Relaxed point defects in Cu2CdGeSeS3 (Cm)

Each is one defect in a periodic cell, named by the atoms that it adds and removes. Nearby atoms may have rearranged, and its site needn't be the most stable one. Unless it was free, the lattice is the bulk crystal's, which may come from another functional.

P in place of one S atom (Cd6Cu12Ge6PS17Se6, charge +1), loosely relaxed in r2SCAN:
48
Lattice="3.8793 -7.861 -5.3175 3.9934 -7.861 5.3078 -7.8726 -7.861 0.0097" pbc="T T T"
S 1.895 -9.544 -4.141
P -2.752 -13.982 -3.622
Cd -1.209 -15.884 -3.238
Ge 1.871 -7.684 -2.853
Cd 1.881 -11.683 -2.757
Cd -1.914 -7.998 -2.752
Ge -2.179 -11.922 -2.603
Se -3.799 -15.166 -1.819
S 4.021 -11.771 -1.39
Se -0.182 -19.649 -1.256
Se -4.131 -7.862 -1.253
S 0.221 -7.85 -1.305
Se -0.199 -3.927 -1.259
S 0.264 -15.756 -1.245
Se 3.842 -15.745 -1.213
Se -0.237 -11.804 -1.224
S -3.885 -11.602 -1.188
Cu -3.432 -5.849 -0.322
Cu 3.738 -13.602 -0.098
Cu -0.178 -21.689 0.005
Cu -0.031 -13.877 0.006
Cu -3.965 -13.551 -0.007
Cu 0.006 -9.718 -0.016
Cu -0.002 -6.004 0.004
Cu -0.066 -1.841 -0.038
Cu 3.923 -17.825 0.087
Cu 0.044 -17.606 0.064
Cu 4.007 -10.257 0.241
Cu -3.957 -9.809 0.223
S -1.97 -17.434 1.144
S 5.667 -13.796 1.069
S -6.021 -10.155 1.14
S 1.962 -10.071 1.122
S 1.948 -18.059 1.205
S -2.011 -13.915 1.153
S 1.886 -13.647 1.212
S -1.936 -9.594 1.208
S 1.961 -5.808 1.15
S -1.913 -6.04 1.264
Cd -1.903 -11.796 2.548
Cd 2.062 -7.946 2.521
Cd -1.898 -19.583 2.569
Ge -2.028 -15.666 2.573
Ge 1.949 -11.839 2.561
Ge -1.865 -7.851 2.649
Ge 1.95 -4.025 2.561
S -3.767 -15.7 4.005
S 0.191 -11.766 4

P in place of one S atom (Cd6Cu12Ge6PS17Se6, atomic moments summing to 0.8 μB), relaxed in r2SCAN:
48
Lattice="3.8793 -7.861 -5.3175 3.9934 -7.861 5.3078 -7.8726 -7.861 0.0097" pbc="T T T"
S -2.036 -13.583 -4.176
S 1.9 -9.643 -4.155
Cd -1.885 -15.75 -2.759
Ge -2.035 -11.826 -2.764
Cd 1.999 -11.822 -2.809
Ge 1.899 -7.865 -2.76
S 0.129 -7.877 -1.353
Se -0.189 -19.632 -1.281
P 0.087 -15.723 -1.267
Se 3.78 -15.719 -1.299
S -3.781 -11.8 -1.331
Se -0.164 -11.808 -1.276
S 4.078 -11.795 -1.339
Se -4.113 -7.857 -1.268
Se 3.761 -7.856 -1.301
Se -0.174 -3.932 -1.259
Cu 0.007 -21.718 -0.008
Cu 3.946 -17.781 -0.015
Cu 0.001 -17.572 0.002
Cu -0.008 -13.89 -0.01
Cu -3.912 -13.661 -0.008
Cu 3.936 -13.659 -0.009
Cu -3.907 -9.943 -0.001
Cu 3.967 -9.928 -0.021
Cu 0.024 -9.724 -0.007
Cu 0.007 -6.034 -0.01
Cu -3.913 -5.783 0.006
Cu -0.002 -1.854 -0.007
S 5.894 -13.943 1.143
S -5.911 -10.029 1.124
S 1.986 -10.027 1.138
S -1.955 -9.64 1.149
S 1.97 -5.709 1.139
S 1.97 -17.896 1.154
S -1.988 -17.502 1.187
S -1.988 -13.93 1.192
S 1.952 -13.556 1.154
S -1.962 -6.104 1.15
Cd 2.023 -15.726 2.509
Cd -1.884 -11.76 2.543
Cd 2.037 -7.87 2.507
Ge 1.935 -3.924 2.531
Cd -1.891 -19.674 2.555
Ge -1.985 -15.716 2.583
Ge 1.962 -11.79 2.564
Ge -2.036 -7.875 2.604
S -3.753 -15.719 3.99
S 0.205 -11.789 3.987

P in place of one S atom (Cd12Cu24Ge12PS35Se12, charge -1), relaxed in r2SCAN:
96
Lattice="-11.866 0 -5.2981 -0.1141 7.861 -10.6253 -0.1141 -7.861 -10.6253" pbc="T T T"
Cd -9.957 0.002 -23.952
Ge -6.311 0 -23.905
Se -4.346 0.003 -22.517
P -8.012 0.001 -22.439
Cu -8.075 -1.869 -21.254
Cu -8.097 1.871 -21.254
Cu -12.017 -2.065 -21.234
Cu -12.021 2.068 -21.236
S -6.141 -2.19 -20.078
S -10.076 -1.785 -20.053
S -6.15 2.188 -20.079
S -10.085 1.79 -20.049
Cd -6.106 -0.001 -18.762
Cd -10.021 -3.929 -18.674
Ge -10.092 0.001 -18.663
Ge -2.233 0.003 -18.656
Cd -10.02 3.932 -18.666
S -4.022 0.002 -17.272
S -7.909 -3.938 -17.244
Se -4.282 -3.938 -17.167
S -11.859 0.002 -17.245
Se -8.229 0.004 -17.189
Se -0.357 0.004 -17.217
S -7.907 3.941 -17.242
Se -4.283 3.942 -17.167
Cu -8.014 -5.777 -15.888
Cu -8.02 -2.08 -15.921
Cu -11.958 -1.85 -15.916
Cu -4.092 -1.842 -15.925
Cu -4.093 1.844 -15.925
Cu -11.962 1.851 -15.915
Cu -8.02 2.082 -15.92
Cu -8.012 5.779 -15.887
S -6.047 -6.11 -14.766
S -10.028 -5.691 -14.776
S -2.137 -2.152 -14.772
S -10.007 -2.148 -14.761
S -6.071 -1.78 -14.754
S -6.071 1.779 -14.754
S -10.007 2.148 -14.76
S -2.138 2.153 -14.769
S -10.027 5.696 -14.777
S -6.046 6.11 -14.766
Cd -6.045 -3.978 -13.405
Ge -10.03 -3.937 -13.361
Ge -2.173 -3.925 -13.354
Cd -9.963 0.001 -13.387
Ge -6.095 -0.001 -13.355
Cd -2.09 0 -13.395
Ge -10.033 3.941 -13.365
Ge -2.172 3.927 -13.354
Cd -6.049 3.977 -13.403
S -11.791 -3.932 -11.938
Se -8.183 -3.895 -11.867
S -3.94 -3.932 -11.946
Se -0.32 -3.932 -11.869
S -7.86 -0.001 -11.942
Se -4.24 0.003 -11.872
S -11.79 3.937 -11.938
Se -8.192 3.901 -11.865
S -3.94 3.935 -11.946
Se -0.321 3.94 -11.864
Cu -0.113 -6.018 -10.61
Cu -4.062 -5.797 -10.619
Cu -11.889 -2.086 -10.6
Cu -4.028 -2.086 -10.611
Cu -7.963 -1.837 -10.598
Cu -7.966 1.836 -10.602
Cu -11.891 2.091 -10.601
Cu -4.035 2.087 -10.612
Cu -4.053 5.799 -10.62
Cu -0.113 6.023 -10.608
S -2.101 -6.09 -9.453
S -2.075 -1.775 -9.454
S -2.08 1.775 -9.456
S -6.009 -2.148 -9.443
S -9.943 -1.775 -9.432
S -9.944 1.776 -9.436
S -6.013 2.145 -9.44
S -2.099 6.094 -9.448
Cd -2.029 -3.941 -8.078
Cd -5.975 -0.004 -8.056
Cd -2.031 3.941 -8.08
Ge -6.025 -3.927 -8.029
Ge -9.971 0.001 -8.023
Ge -2.101 0 -8.043
Ge -6.025 3.924 -8.027
S -11.74 0.002 -6.622
S -3.859 0.003 -6.627
Se -0.244 0.004 -6.557
Se -8.124 0.003 -6.53
Cu -3.958 -1.837 -5.287
Cu -3.955 1.839 -5.282
S -2.004 -2.165 -4.144
S -2.001 2.164 -4.139
Cd -1.985 -0.003 -2.763
